Relaxed point defects in YCaGaSe4 (Pnma)

Each is one defect in a periodic cell, named by the atoms that it adds and removes. Nearby atoms may have rearranged, and its site needn't be the most stable one. Unless it was free, the lattice is the bulk crystal's, which may come from another functional.

One Se vacancy (Ca8Ga8Se31Y8, charge +2), relaxed in r2SCAN+rVV10:
55
Lattice="0 8.3347 -6.5796 0 8.3347 6.5796 14.2889 0 0" pbc="T T T"
Se 9.479 8.488 -4.958
Se 13.316 10.383 -4.941
Se 5.874 6.249 -4.849
Ga 0.909 11.011 -3.687
Y 7.222 4.191 -3.307
Y 7.151 8.339 -3.311
Ca 3.443 6.073 -3.249
Ca 10.872 10.393 -3.209
Ga 13.027 6.298 -2.632
Se 11.985 4.338 -1.691
Se 1.009 6.312 -1.686
Se 4.787 8.159 -1.692
Se 8.34 10.421 -1.73
Se 4.788 12.677 -1.675
Se 4.931 4.34 -1.597
Se 8.175 6.297 -1.648
Se 11.955 8.181 -1.616
Se 12.023 12.576 -1.608
Se 8.131 14.584 -1.63
Se 1.305 1.987 -1.513
Se 1.276 10.409 -1.506
Ga 5.898 14.549 -0.652
Ga 5.959 6.323 -0.642
Ca 3.954 2.139 -0.186
Y 0.025 4.167 -0.137
Ca 3.891 10.428 -0.067
Ca 10.491 6.229 0.086
Y 14.234 8.316 0.062
Y 0.016 12.521 0.105
Ca 10.463 14.532 0.077
Ga 8.384 10.381 0.645
Ga 8.4 2.079 0.651
Se 13.097 6.149 1.547
Se 6.143 2.087 1.64
Se 2.376 3.94 1.623
Se 2.348 8.484 1.582
Se 9.465 8.482 1.645
Se 9.491 12.311 1.603
Se 13.109 14.682 1.552
Se 9.474 3.989 1.652
Se 5.906 6.281 1.728
Se 6.166 10.438 1.672
Se 13.329 10.415 1.725
Se 2.366 12.299 1.686
Ga 1.304 10.359 2.645
Ca 3.372 6.285 3.212
Y 7.142 4.182 3.283
Y 7.152 8.347 3.312
Ca 10.896 10.441 3.312
Ga 13.027 6.134 3.92
Se 11.795 8.055 4.775
Se 0.979 6.27 4.95
Se 8.396 10.432 4.853
Se 4.793 8.143 4.97
Y 13.972 8.347 6.316

One Se vacancy (Ca8Ga8Se31Y8, charge -2), loosely relaxed in r2SCAN+rVV10:
55
Lattice="0 8.3347 -6.5796 0 8.3347 6.5796 14.2889 0 0" pbc="T T T"
Se 9.435 8.496 -5.048
Se 5.924 6.215 -4.854
Se 2.387 8.517 -4.949
Se 13.326 10.419 -4.92
Ga 1.28 10.42 -3.932
Ca 3.392 6.234 -3.361
Y 7.211 8.334 -3.398
Ca 10.812 10.423 -3.362
Y 7.176 4.123 -3.243
Ga 13.039 6.274 -2.63
Se 8.286 10.42 -1.859
Se 4.825 8.245 -1.77
Se 4.825 12.6 -1.76
Se 1.011 6.278 -1.659
Se 8.164 6.311 -1.676
Se 11.954 8.206 -1.663
Se 11.95 12.637 -1.661
Se 8.165 14.525 -1.671
Se 1.009 14.562 -1.66
Se 8.273 2.082 -1.616
Se 11.99 4.347 -1.624
Se 4.846 4.375 -1.593
Se 1.306 2.085 -1.54
Se 1.253 10.42 -1.535
Ga 5.923 6.36 -0.682
Ga 5.925 14.486 -0.681
Ca 3.867 2.085 -0.076
Ca 3.836 10.418 -0.066
Y 0.032 4.174 -0.004
Y 14.266 8.354 0.003
Y 14.265 12.485 0.002
Ca 10.489 6.273 0.091
Ca 10.488 14.571 0.096
Ga 8.451 10.418 0.622
Ga 7.83 2.086 0.918
Se 9.429 4.013 1.532
Se 13.08 6.246 1.547
Se 13.081 14.592 1.549
Se 2.392 3.988 1.633
Se 2.329 8.502 1.629
Se 2.331 12.336 1.626
Se 5.924 6.292 1.729
Se 9.5 8.469 1.728
Se 6.17 10.42 1.653
Se 13.27 10.419 1.701
Se 9.495 12.368 1.729
Ga 1.25 10.42 2.634
Y 7.207 4.171 3.183
Ca 3.394 6.271 3.223
Y 7.179 8.377 3.333
Ca 10.831 10.42 3.455
Ga 13.037 6.231 3.947
Se 4.85 8.134 4.987
Se 11.991 8.158 4.954
Y 0.032 8.33 6.575

One Se vacancy (Ca8Ga8Se31Y8, charge -1, atomic moments summing to 0.6 μB), relaxed in r2SCAN+rVV10:
55
Lattice="0 8.3347 -6.5796 0 8.3347 6.5796 14.2889 0 0" pbc="T T T"
Se 9.434 8.508 -5.037
Se 5.923 6.222 -4.864
Se 2.381 8.521 -4.942
Se 13.32 10.421 -4.932
Ga 1.27 10.422 -3.945
Ca 3.395 6.235 -3.362
Y 7.216 8.338 -3.387
Y 7.172 4.124 -3.251
Ca 10.821 10.422 -3.345
Ga 13.043 6.27 -2.619
Se 4.83 8.23 -1.752
Se 8.304 10.42 -1.814
Se 8.166 6.305 -1.676
Se 11.959 8.195 -1.658
Se 4.831 12.613 -1.745
Se 11.957 12.646 -1.656
Se 8.166 14.531 -1.673
Se 1.313 2.084 -1.556
Se 8.274 2.083 -1.626
Se 11.994 4.343 -1.627
Se 4.842 4.374 -1.596
Se 1.014 6.277 -1.648
Se 1.247 10.419 -1.559
Se 1.015 14.561 -1.648
Ga 5.93 6.346 -0.682
Ga 5.93 14.498 -0.681
Ca 3.887 2.085 -0.069
Ca 3.833 10.418 -0.079
Y 0.033 4.174 -0.005
Y 14.265 8.351 0.005
Y 14.264 12.488 0.005
Ca 10.481 6.26 0.097
Ca 10.48 14.583 0.099
Ga 8.429 10.42 0.629
Ga 7.827 2.086 0.892
Se 9.429 4 1.542
Se 2.383 3.985 1.635
Se 13.079 6.244 1.569
Se 2.324 8.505 1.632
Se 6.161 10.419 1.639
Se 2.325 12.334 1.628
Se 13.079 14.596 1.57
Se 5.923 6.284 1.716
Se 9.495 8.49 1.695
Se 13.272 10.42 1.694
Se 9.491 12.35 1.696
Ga 1.249 10.421 2.627
Y 7.213 4.167 3.193
Ca 3.397 6.269 3.22
Y 7.175 8.377 3.326
Ca 10.83 10.42 3.449
Ga 13.046 6.234 3.96
Se 11.996 8.16 4.95
Se 4.844 8.134 4.983
Y 0.033 8.33 6.574

One Y vacancy (Ca8Ga8Se32Y7, charge -2, atomic moments summing to 0.6 μB), relaxed in r2SCAN+rVV10:
55
Lattice="0 8.3347 -6.5796 0 8.3347 6.5796 14.2889 0 0" pbc="T T T"
Se 13.094 6.332 -4.997
Se 13.319 10.316 -4.973
Se 2.436 8.534 -4.862
Se 9.454 8.505 -4.927
Se 5.895 6.246 -4.847
Ga 1.199 10.366 -3.971
Ca 3.289 6.252 -3.339
Y 7.134 8.342 -3.303
Y 7.144 12.5 -3.289
Ca 11.043 10.411 -3.242
Ga 13.008 6.191 -2.676
Se 8.399 10.416 -1.742
Se 4.825 12.671 -1.651
Se 4.836 4.335 -1.635
Se 11.916 4.303 -1.605
Se 0.959 6.214 -1.628
Se 8.157 6.257 -1.643
Se 11.949 8.136 -1.632
Se 4.834 8.16 -1.633
Se 1.201 10.447 -1.558
Se 11.964 12.676 -1.648
Se 8.161 14.575 -1.622
Ga 5.907 14.584 -0.659
Ga 5.917 6.247 -0.645
Ca 3.675 2.064 -0.11
Ca 3.734 10.421 -0.092
Y 14.286 4.029 -0.019
Y -0.001 8.332 0
Y 0 12.634 0.019
Ca 10.552 6.244 0.092
Ca 10.612 14.6 0.111
Ga 8.369 10.418 0.647
Ga 8.379 2.081 0.66
Se 6.126 2.09 1.623
Se 2.322 3.989 1.648
Se 13.085 6.217 1.558
Se 2.337 8.528 1.633
Se 9.452 8.504 1.633
Se 6.129 10.408 1.644
Se 13.328 10.45 1.628
Se 9.45 12.33 1.636
Se 2.371 12.362 1.605
Se 9.462 3.993 1.652
Se 5.889 6.248 1.743
Ga 1.279 10.475 2.677
Ca 3.244 6.253 3.242
Y 7.152 8.323 3.303
Ca 10.997 10.412 3.339
Y 7.143 12.5 3.29
Ga 13.088 6.3 3.971
Se 8.391 10.419 4.847
Se 11.85 8.13 4.863
Se 4.832 8.16 4.927
Se 0.968 6.347 4.973
Se 1.193 10.332 4.998

One interstitial Se atom (Ca8Ga8Se33Y8, charge -2), relaxed in r2SCAN+rVV10:
57
Lattice="0 8.3347 -6.5796 0 8.3347 6.5796 14.2889 0 0" pbc="T T T"
Se 9.479 8.496 -4.993
Se 2.239 8.249 -4.925
Se 6.15 10.393 -4.947
Se 5.8 6.25 -4.796
Ga 1.208 10.136 -3.843
Y 7.181 8.308 -3.319
Y 7.102 12.481 -3.271
Ca 10.982 10.366 -3.249
Ca 3.22 6.248 -2.891
Ga 12.573 6.253 -2.737
Se 0.51 6.249 -2.077
Se 8.177 6.248 -1.654
Se 8.398 10.419 -1.745
Se 4.748 12.693 -1.672
Se 11.932 12.661 -1.712
Se 4.967 4.228 -1.591
Se 4.967 8.271 -1.595
Se 0.984 14.589 -1.627
Se 8.032 14.584 -1.616
Se 1.206 2.16 -1.46
Se 11.882 4.278 -1.536
Se 11.88 8.225 -1.537
Se 1.206 10.345 -1.461
Ga 5.908 6.251 -0.648
Ga 5.78 14.585 -0.612
Ca 10.427 14.587 -0.087
Y 14.194 0.027 0.019
Ca 3.731 1.968 0.005
Ca 3.732 10.53 0.004
Y 14.196 12.479 0.018
Y 0.364 4.39 0.066
Se 2.525 6.256 0.147
Ca 10.514 6.251 0.104
Y 0.364 8.115 0.064
Ga 8.39 2.096 0.639
Ga 8.393 10.403 0.64
Se 12.804 14.587 1.435
Se 13.333 2.162 1.645
Se 13.047 6.254 1.573
Se 13.334 10.345 1.642
Se 6.152 10.437 1.631
Se 9.475 12.343 1.585
Se 2.243 12.588 1.65
Se 9.443 3.992 1.676
Se 6 6.249 1.735
Se 9.447 8.509 1.68
Se 2.422 3.646 1.944
Se 2.416 8.859 1.947
Ga 1.206 10.706 2.738
Ca 3.264 6.252 2.971
Y 7.103 8.352 3.309
Ca 10.981 10.475 3.329
Y 7.177 12.526 3.26
Ga 13.073 6.251 3.938
Se 8.397 10.417 4.833
Se 4.748 8.142 4.905
Se 11.933 8.177 4.864

One interstitial Se atom (Ca8Ga8Se33Y8, charge -1, atomic moments summing to 0.7 μB), relaxed in r2SCAN+rVV10:
57
Lattice="0 8.3347 -6.5796 0 8.3347 6.5796 14.2889 0 0" pbc="T T T"
Se 9.493 8.503 -4.971
Se 2.262 8.32 -4.941
Se 6.149 10.392 -4.945
Se 5.859 6.25 -4.814
Ga 1.212 10.189 -3.848
Y 7.19 8.323 -3.307
Y 7.096 12.488 -3.278
Ca 10.962 10.391 -3.234
Ca 3.332 6.25 -3.105
Ga 12.568 6.246 -2.693
Se 0.627 6.244 -2.103
Se 8.393 10.431 -1.735
Se 4.758 12.69 -1.653
Se 11.936 12.666 -1.679
Se 4.94 4.257 -1.613
Se 8.184 6.249 -1.644
Se 4.942 8.247 -1.617
Se 0.976 14.587 -1.595
Se 8.065 14.585 -1.635
Se 1.216 2.151 -1.471
Se 11.902 4.279 -1.521
Se 11.905 8.218 -1.528
Se 1.215 10.355 -1.47
Ga 5.926 6.253 -0.66
Ga 5.823 14.586 -0.627
Y 14.205 0.039 0.024
Ca 3.753 2.01 -0.009
Se 2.343 6.259 -0.029
Ca 3.753 10.489 -0.009
Y 14.207 12.467 0.025
Ca 10.438 14.588 -0.033
Y 0.263 4.338 0.053
Ca 10.496 6.252 0.139
Y 0.262 8.167 0.05
Ga 8.389 2.09 0.646
Ga 8.391 10.41 0.648
Se 12.867 14.587 1.505
Se 13.04 6.254 1.588
Se 6.15 10.441 1.634
Se 9.49 12.336 1.606
Se 2.267 12.516 1.634
Se 13.322 2.158 1.663
Se 9.438 3.994 1.676
Se 5.911 6.25 1.728
Se 9.442 8.507 1.679
Se 13.322 10.348 1.661
Se 2.395 3.724 1.912
Se 2.392 8.779 1.914
Ga 1.211 10.651 2.73
Ca 3.263 6.25 3.106
Y 7.098 8.347 3.301
Ca 10.961 10.45 3.345
Y 7.187 12.512 3.273
Ga 13.065 6.25 3.958
Se 8.392 10.406 4.843
Se 4.758 8.146 4.924
Se 11.937 8.172 4.897

One interstitial Y atom (Ca8Ga8Se32Y9, charge +3), relaxed in r2SCAN+rVV10:
57
Lattice="0 8.3347 -6.5796 0 8.3347 6.5796 14.2889 0 0" pbc="T T T"
Se 9.448 8.523 -4.94
Se 2.289 8.597 -4.949
Se 6.087 10.422 -4.917
Se 13.25 10.461 -4.882
Se 5.934 6.251 -4.844
Ga 1.158 10.4 -3.894
Ca 3.31 6.251 -3.644
Y 7.16 8.355 -3.347
Y 7.118 12.472 -3.261
Ca 10.849 10.459 -3.205
Ga 12.851 6.255 -2.657
Se 1.014 6.252 -1.666
Se 8.276 6.251 -1.728
Se 8.301 10.394 -1.712
Se 11.896 4.333 -1.642
Se 4.754 4.451 -1.608
Se 4.754 8.054 -1.607
Se 11.895 8.174 -1.641
Se 4.851 12.654 -1.569
Se 11.894 12.666 -1.627
Se 0.882 14.583 -1.564
Se 1.233 2.072 -1.535
Se 1.23 10.429 -1.536
Ga 6.197 6.252 -0.671
Ga 5.971 14.586 -0.642
Ca 3.796 2.076 -0.076
Ca 3.79 10.425 -0.073
Y 14.193 0.022 0.016
Y 14.153 4.136 -0.014
Y 14.152 8.366 -0.012
Y 14.188 12.479 0.017
Y 3.227 6.253 0.064
Ca 10.444 14.588 0.082
Ca 10.505 6.253 0.169
Ga 8.335 2.092 0.665
Ga 8.336 10.41 0.665
Se 9.392 4.016 1.641
Se 13.068 6.251 1.577
Se 9.389 8.485 1.646
Se 2.285 12.24 1.631
Se 9.447 12.315 1.638
Se 13.026 14.588 1.586
Se 2.285 4.12 1.658
Se 5.747 6.249 1.697
Se 2.282 8.379 1.663
Se 6.086 10.418 1.661
Se 13.247 10.376 1.7
Ga 1.155 10.436 2.688
Y 7.16 12.485 3.231
Y 7.109 8.367 3.317
Ca 10.845 10.38 3.378
Ca 3.287 6.241 3.612
Ga 12.951 6.25 3.965
Se 8.151 6.254 4.883
Se 8.295 10.444 4.867
Se 4.84 8.174 5.007
Se 11.9 8.173 4.95

One interstitial Y atom (Ca8Ga8Se32Y9, charge +2, atomic moments summing to 0.6 μB), relaxed in r2SCAN+rVV10:
57
Lattice="0 8.3347 -6.5796 0 8.3347 6.5796 14.2889 0 0" pbc="T T T"
Se 9.439 8.522 -4.935
Se 2.292 8.576 -4.938
Se 6.087 10.424 -4.924
Se 13.238 10.462 -4.889
Se 5.917 6.251 -4.845
Ga 1.153 10.401 -3.896
Ca 3.304 6.25 -3.59
Y 7.14 8.352 -3.344
Y 7.115 12.477 -3.265
Ca 10.863 10.461 -3.207
Ga 12.85 6.255 -2.648
Se 1.002 6.249 -1.686
Se 8.268 6.252 -1.731
Se 8.304 10.395 -1.718
Se 11.894 4.322 -1.647
Se 4.777 4.423 -1.605
Se 4.777 8.08 -1.606
Se 11.894 8.185 -1.647
Se 4.846 12.653 -1.58
Se 11.892 12.657 -1.608
Se 0.884 14.584 -1.569
Se 1.224 2.086 -1.518
Se 1.223 10.417 -1.522
Ga 6.182 6.252 -0.67
Ga 5.958 14.588 -0.646
Ca 3.765 2.075 -0.062
Ca 3.762 10.426 -0.063
Y 14.207 0.031 0.023
Y 14.18 4.162 -0.01
Y 14.182 8.338 -0.012
Y 14.204 12.468 0.023
Y 3.213 6.251 0.053
Ca 10.524 6.253 0.144
Ca 10.462 14.588 0.087
Ga 8.336 2.091 0.662
Ga 8.338 10.41 0.662
Se 9.391 4.021 1.636
Se 13.057 6.251 1.572
Se 9.391 8.481 1.64
Se 2.291 12.259 1.642
Se 9.437 12.316 1.641
Se 13.031 14.586 1.585
Se 2.297 4.113 1.655
Se 5.771 6.249 1.698
Se 2.293 8.392 1.653
Se 6.087 10.414 1.654
Se 13.239 10.371 1.691
Ga 1.152 10.435 2.688
Y 7.141 12.485 3.236
Y 7.111 8.361 3.312
Ca 10.863 10.379 3.374
Ca 3.282 6.248 3.574
Ga 12.948 6.25 3.969
Se 8.151 6.254 4.891
Se 8.301 10.442 4.861
Se 4.841 8.183 4.997
Se 11.897 8.181 4.968

One interstitial Ga atom (Ca8Ga9Se32Y8, charge +3), relaxed in r2SCAN+rVV10:
57
Lattice="0 8.3347 -6.5796 0 8.3347 6.5796 14.2889 0 0" pbc="T T T"
Se 2.263 8.379 -4.988
Se 9.415 8.576 -4.986
Se 5.86 6.193 -4.83
Ga 1.335 10.262 -3.891
Ca 3.298 6.229 -3.354
Y 7.164 8.293 -3.328
Ca 10.999 10.434 -3.226
Y 7.312 12.443 -3.118
Ga 13.037 6.306 -2.646
Se 4.825 12.636 -1.767
Se 11.926 4.383 -1.676
Se 1.005 6.278 -1.67
Se 8.207 6.257 -1.704
Se 4.804 8.215 -1.728
Se 8.41 10.307 -1.715
Se 1.071 2.082 -1.628
Se 11.996 8.216 -1.645
Se 1.352 10.458 -1.558
Se 11.976 12.673 -1.639
Se 8.165 14.542 -1.552
Se 4.851 4.316 -1.462
Ga 6.019 6.447 -0.762
Ga 5.896 14.471 -0.645
Ca 3.545 1.692 -0.32
Y 14.225 4.217 -0.122
Y 14.109 0.047 0
Y 0.047 8.363 -0.014
Ca 3.849 10.456 -0.033
Y 0.029 12.548 -0.02
Ca 10.588 6.306 0.083
Ca 10.532 14.569 0.102
Ga 8.479 2.204 0.62
Ga 8.39 10.355 0.677
Ga 4.817 4.163 0.984
Se 6.085 2.153 1.529
Se 2.482 3.96 1.6
Se 13.146 6.267 1.554
Se 2.381 8.528 1.628
Se 13.31 10.447 1.573
Se 2.361 12.345 1.643
Se 9.476 12.295 1.599
Se 13.038 14.594 1.566
Se 13.429 2.227 1.719
Se 9.484 4.075 1.68
Se 5.884 6.201 1.661
Se 9.484 8.461 1.669
Se 6.168 10.31 1.716
Ga 1.243 10.429 2.569
Y 7.225 12.478 3.203
Ca 3.228 6.343 3.295
Ca 11.028 10.432 3.309
Y 7.33 8.38 3.449
Ga 13.008 6.258 3.935
Se 8.472 10.511 4.843
Se 4.929 8.07 4.875
Se 11.855 8.149 4.904
Se 0.949 6.349 4.962

Se in place of one Ca atom (Ca7Ga8Se33Y8, charge -2), loosely relaxed in r2SCAN+rVV10:
56
Lattice="0 8.3347 -6.5796 0 8.3347 6.5796 14.2889 0 0" pbc="T T T"
Y 14.277 8.349 -6.556
Se 9.488 8.534 -4.971
Se 5.901 6.303 -4.938
Se 2.305 8.548 -4.929
Se 13.25 10.434 -4.92
Ga 1.2 10.464 -3.896
Ca 3.364 6.259 -3.378
Y 7.143 8.344 -3.33
Ca 10.949 10.412 -3.188
Y 7.146 12.522 -3.241
Ga 13.029 6.292 -2.654
Se 8.209 6.216 -1.777
Se 4.851 4.32 -1.681
Se 0.964 6.197 -1.711
Se 4.883 8.162 -1.699
Se 8.41 10.41 -1.747
Se 4.826 12.707 -1.676
Se 11.991 12.704 -1.668
Se 11.922 4.382 -1.649
Se 12.085 8.225 -1.591
Se 1.366 10.493 -1.565
Se 1.046 14.593 -1.6
Se 1.133 2.232 -1.437
Ga 5.973 6.255 -0.763
Ga 5.885 14.62 -0.769
Ca 3.753 2.13 -0.061
Ca 10.489 6.31 0.04
Y 0.3 8.36 0.027
Y 0.079 12.487 -0.036
Ca 10.514 14.619 0.017
Y 14.21 4.252 0.083
Ga 8.413 2.132 0.629
Se 3.1 8.171 0.63
Ga 8.356 10.45 0.645
Se 6.109 10.427 1.51
Se 13.029 14.595 1.535
Se 6.165 2.124 1.611
Se 9.514 4.012 1.645
Se 6.122 6.221 1.632
Se 13.009 6.344 1.561
Se 9.522 8.563 1.616
Se 13.219 10.503 1.566
Se 2.36 12.342 1.63
Se 9.477 12.376 1.592
Se 2.277 4.045 1.651
Se 1.655 8.438 2.514
Ga 1.058 10.77 2.758
Ca 3.523 6.294 3.044
Y 7.095 12.481 3.149
Y 7.148 8.415 3.191
Ca 10.942 10.474 3.336
Ga 13.111 6.272 3.945
Se 8.384 10.47 4.814
Se 8.173 6.34 4.884
Se 11.997 8.205 4.907
Se 4.845 8.26 4.859

Se in place of one Ca atom (Ca7Ga8Se33Y8, charge -1, atomic moments summing to 0.7 μB), relaxed in r2SCAN+rVV10:
56
Lattice="0 8.3347 -6.5796 0 8.3347 6.5796 14.2889 0 0" pbc="T T T"
Se 9.486 8.544 -4.96
Se 5.905 6.328 -4.891
Se 2.31 8.545 -4.947
Ga 1.232 10.455 -3.904
Ca 3.355 6.262 -3.394
Y 7.184 8.357 -3.319
Ca 10.949 10.438 -3.204
Y 7.167 12.518 -3.21
Ga 12.998 6.294 -2.665
Se 4.827 4.338 -1.674
Se 0.949 6.224 -1.734
Se 8.198 6.221 -1.744
Se 8.424 10.404 -1.726
Se 11.986 12.729 -1.687
Se 11.929 4.381 -1.644
Se 4.87 8.17 -1.626
Se 12.054 8.232 -1.609
Se 1.379 10.508 -1.559
Se 4.871 12.657 -1.594
Se 1.164 2.201 -1.512
Ga 5.987 6.224 -0.716
Ga 5.901 14.609 -0.724
Ca 3.792 2.111 -0.077
Y 0.07 12.535 -0.083
Y 14.263 0.034 0.019
Y 0.21 8.415 -0.026
Ca 10.504 14.618 0.032
Y 14.235 4.25 0.055
Ca 10.495 6.311 0.06
Se 3.016 7.862 0.433
Ga 8.399 2.145 0.643
Ga 8.336 10.434 0.665
Se 13.058 6.372 1.543
Se 6.085 10.419 1.536
Se 13.033 14.605 1.525
Se 6.161 2.126 1.646
Se 2.301 4.028 1.626
Se 9.509 8.554 1.637
Se 13.215 10.517 1.552
Se 2.359 12.368 1.583
Se 9.456 12.37 1.599
Se 13.276 2.123 1.661
Se 9.506 4.025 1.651
Se 6.086 6.216 1.677
Se 1.904 8.493 2.413
Ga 1.022 10.842 2.712
Ca 3.534 6.17 3.169
Y 7.142 8.412 3.218
Y 7.085 12.482 3.167
Ca 10.911 10.481 3.347
Ga 13.08 6.308 3.926
Se 8.361 10.476 4.833
Se 1.033 6.321 4.923
Se 8.171 6.345 4.911
Se 4.834 8.219 4.883
Se 11.978 8.224 4.911

Se in place of one Y atom (Ca8Ga8Se33Y7, charge -3), relaxed in r2SCAN+rVV10:
56
Lattice="0 8.3347 -6.5796 0 8.3347 6.5796 14.2889 0 0" pbc="T T T"
Se 0.593 7.178 -5.068
Se 5.831 6.264 -4.902
Se 9.475 8.564 -4.95
Se 2.733 8.755 -4.82
Se 13.357 10.338 -4.844
Ga 1.276 10.476 -3.94
Ca 3.043 6.292 -3.457
Y 7.106 8.36 -3.39
Ca 11.077 10.52 -3.187
Ga 12.929 6.136 -2.437
Se 8.362 10.426 -1.792
Se 4.804 4.399 -1.744
Se 8.163 6.286 -1.724
Se 4.814 8.141 -1.718
Se 4.8 12.666 -1.692
Se 11.886 8.162 -1.606
Se 0.895 6.159 -1.525
Se 1.215 10.498 -1.539
Se 12.068 12.708 -1.531
Se 11.805 4.235 -1.441
Ga 5.919 6.263 -0.729
Ga 5.867 14.59 -0.705
Ca 3.675 2.148 -0.284
Ca 3.743 10.346 -0.159
Ca 10.535 14.694 -0.057
Y 14.25 8.376 0.008
Y 14.224 3.978 0.065
Ca 10.493 6.28 0.127
Y 0.262 12.909 0.114
Ga 8.402 2.129 0.624
Ga 8.347 10.463 0.598
Se 6.126 2.12 1.529
Se 2.369 4.035 1.534
Se 13.022 6.244 1.536
Se 2.325 8.467 1.57
Se 9.452 8.575 1.592
Se 6.116 10.422 1.602
Se 13.384 10.548 1.569
Se 9.431 12.374 1.57
Se 9.456 4.031 1.673
Se 5.956 6.278 1.663
Se 2.554 12.188 1.676
Se 12.667 14.221 1.822
Ga 1.274 10.388 2.677
Ca 3.323 6.245 3.117
Y 7.101 4.166 3.24
Y 7.13 12.534 3.218
Y 7.173 8.363 3.264
Ca 11.049 10.427 3.297
Ga 13.056 6.335 3.96
Se 1.037 6.233 4.651
Se 11.844 8.177 4.821
Se 8.391 10.475 4.804
Se 8.113 6.242 4.899
Se 4.834 8.176 4.853
Se 1.124 10.286 4.999

Se in place of one Ga atom (Ca8Ga7Se33Y8, charge +1), relaxed in r2SCAN+rVV10:
56
Lattice="0 8.3347 -6.5796 0 8.3347 6.5796 14.2889 0 0" pbc="T T T"
Se 2.344 8.481 -5.031
Se 9.484 8.51 -4.923
Se 5.894 6.244 -4.844
Se 1.189 10.41 -3.935
Y 7.167 4.178 -3.274
Ca 3.377 6.214 -3.321
Y 7.144 8.334 -3.296
Ca 10.88 10.422 -3.167
Ga 13.028 6.308 -2.641
Se 11.938 4.373 -1.697
Se 0.993 6.293 -1.664
Se 4.805 8.18 -1.66
Se 8.341 10.42 -1.715
Se 4.808 12.66 -1.655
Se 0.994 14.542 -1.666
Se 1.274 2.085 -1.582
Se 4.833 4.358 -1.624
Se 8.143 6.271 -1.63
Se 11.974 8.203 -1.614
Se 11.974 12.638 -1.611
Se 8.146 14.567 -1.631
Se 1.291 10.42 -1.404
Ga 5.906 6.288 -0.649
Ga 5.911 14.552 -0.645
Ca 3.87 2.082 -0.149
Y 14.252 4.176 -0.127
Ca 3.874 10.419 -0.019
Ca 10.487 6.256 0.078
Y 14.268 8.308 0.075
Y 14.269 12.533 0.078
Ca 10.488 14.586 0.08
Ga 8.398 2.084 0.664
Ga 8.393 10.419 0.666
Se 13.147 2.083 1.475
Se 6.145 2.084 1.64
Se 2.341 4.004 1.569
Se 13.063 6.186 1.555
Se 2.344 8.492 1.646
Se 9.478 8.503 1.646
Se 2.348 12.342 1.647
Se 9.473 12.338 1.645
Se 13.065 14.655 1.556
Se 9.481 3.995 1.653
Se 5.893 6.258 1.733
Se 6.168 10.418 1.686
Se 13.291 10.42 1.682
Ga 1.268 10.418 2.611
Y 7.143 4.17 3.283
Ca 3.38 6.291 3.263
Y 7.171 8.324 3.303
Ca 10.912 10.422 3.354
Ga 13.028 6.196 3.937
Se 11.938 8.131 4.878
Se 8.384 10.42 4.864
Se 4.839 8.146 4.953
Y 14.25 8.327 6.446

Ca in place of one Se atom (Ca9Ga8Se31Y8, charge +2), relaxed in r2SCAN+rVV10:
56
Lattice="0 8.3347 -6.5796 0 8.3347 6.5796 14.2889 0 0" pbc="T T T"
Se 9.367 8.518 -4.919
Se 6.093 10.465 -4.882
Se 5.749 6.304 -4.818
Ga 1.44 9.954 -4.153
Y 7.229 4.212 -3.281
Y 7.096 8.41 -3.229
Ca 10.893 10.431 -3.235
Ca 3.375 5.928 -2.866
Ga 12.969 6.303 -2.619
Se 8.196 6.34 -1.655
Se 1.229 10.472 -1.656
Se 8.321 10.486 -1.704
Se 11.906 12.735 -1.652
Se 11.955 4.385 -1.608
Se 0.921 6.329 -1.613
Se 4.771 8.108 -1.6
Se 11.919 8.226 -1.625
Se 4.791 12.803 -1.583
Se 1.245 2.141 -1.497
Se 5.072 4.242 -1.458
Ga 6.023 6.3 -0.588
Ga 6.149 14.641 -0.633
Y 14.282 8.468 -0.053
Ca 3.751 10.417 -0.116
Y 14.221 12.493 -0.096
Y 14.023 0.177 -0.008
Ca 3.764 2.194 0.009
Y 14.269 4.235 0.121
Ca 10.511 6.304 0.115
Ca 3.234 14.584 0.106
Ca 10.532 14.639 0.163
Ga 8.339 2.126 0.679
Ga 8.338 10.447 0.672
Se 13.079 6.386 1.589
Se 9.459 12.377 1.61
Se 13.144 14.644 1.566
Se 13.243 2.16 1.681
Se 2.294 3.944 1.683
Se 9.424 4.044 1.653
Se 2.319 8.613 1.663
Se 9.421 8.555 1.681
Se 6.093 10.514 1.665
Se 13.28 10.515 1.674
Se 2.29 12.414 1.686
Se 5.917 6.334 1.781
Ga 1.171 10.42 2.705
Ca 3.28 6.253 3.014
Y 7.148 4.218 3.28
Y 7.114 8.443 3.295
Ca 10.909 10.52 3.363
Ga 12.937 6.306 3.932
Se 8.249 6.33 4.899
Se 11.85 8.212 4.907
Se 8.376 10.457 4.875
Se 0.977 6.408 4.961
Se 4.752 8.143 5.052
